Relaxed structures: I4/mmm In(101) on Pm-3m ScPt3(111)

3 cells of In(101) on 1 of ScPt3(111), with [13-1] along [10-1]; the film is strained by −1.9% and −2.5% in the plane and +3.7% along its normal. The learned potential PET-MAD placed the film on the substrate, for up to three pairs of terminations. DFT then relaxed up to 6 Å on each side of the interface, with the rest of the substrate held and the rest of the film rigid, and the same atoms of each slab alone.

The interface (In15Pt18Sc6), relaxed in r2SCAN+rVV10:
39
Lattice="5.6193 0 0 -2.8096 4.8664 0 0 0 40.32" pbc="T T F"
Sc 2.806 1.625 7.459
Pt -0.002 1.657 7.489
Pt -1.38 4.043 7.488
Pt 1.377 4.044 7.488
Sc -0.001 3.246 9.73
Pt 1.407 0.816 9.769
Pt 4.212 0.815 9.768
Pt 2.809 3.245 9.767
Sc 0 0 12.04
Pt 2.81 0 12.04
Pt -1.405 2.433 12.04
Pt 1.405 2.433 12.04
Pt 0 1.622 14.334
Sc 2.81 1.622 14.334
Pt -1.405 4.055 14.334
Pt 1.405 4.055 14.334
Pt 1.409 0.809 16.624
Pt 4.219 0.81 16.627
Sc 0.003 3.242 16.626
Pt 2.813 3.245 16.624
Sc 0.004 0 18.862
Pt 2.816 0.003 18.937
Pt 1.419 2.426 18.933
Pt 4.213 2.429 18.937
In 2.813 1.616 21.195
In 0.011 3.233 21.151
In 5.592 0.003 22.056
In 0.017 3.174 24.171
In 2.842 1.547 24.257
In -2.764 4.79 24.921
In -0.859 1.568 27.383
In 1.951 3.19 27.383
In -0.859 4.812 27.383
In 1.027 1.543 30.136
In -1.783 3.165 30.136
In 1.027 4.787 30.136
In 2.912 1.536 32.904
In 0.102 3.158 32.904
In -2.707 4.78 32.904

The strained slab of I4/mmm In(101) alone (In15), relaxed in r2SCAN+rVV10:
15
Lattice="5.6193 0 0 -2.8096 4.8664 0 0 0 25.6" pbc="T T F"
In 0.994 1.549 7.159
In -1.815 3.172 7.155
In 0.994 4.794 7.158
In 2.864 1.49 9.978
In 0.054 3.112 9.978
In 2.864 4.734 9.977
In -0.857 1.572 12.793
In 1.953 3.194 12.793
In -0.857 4.816 12.793
In 1.028 1.547 15.546
In -1.781 3.169 15.546
In 1.028 4.791 15.546
In 2.914 1.54 18.315
In 0.104 3.162 18.315
In -2.705 4.784 18.315
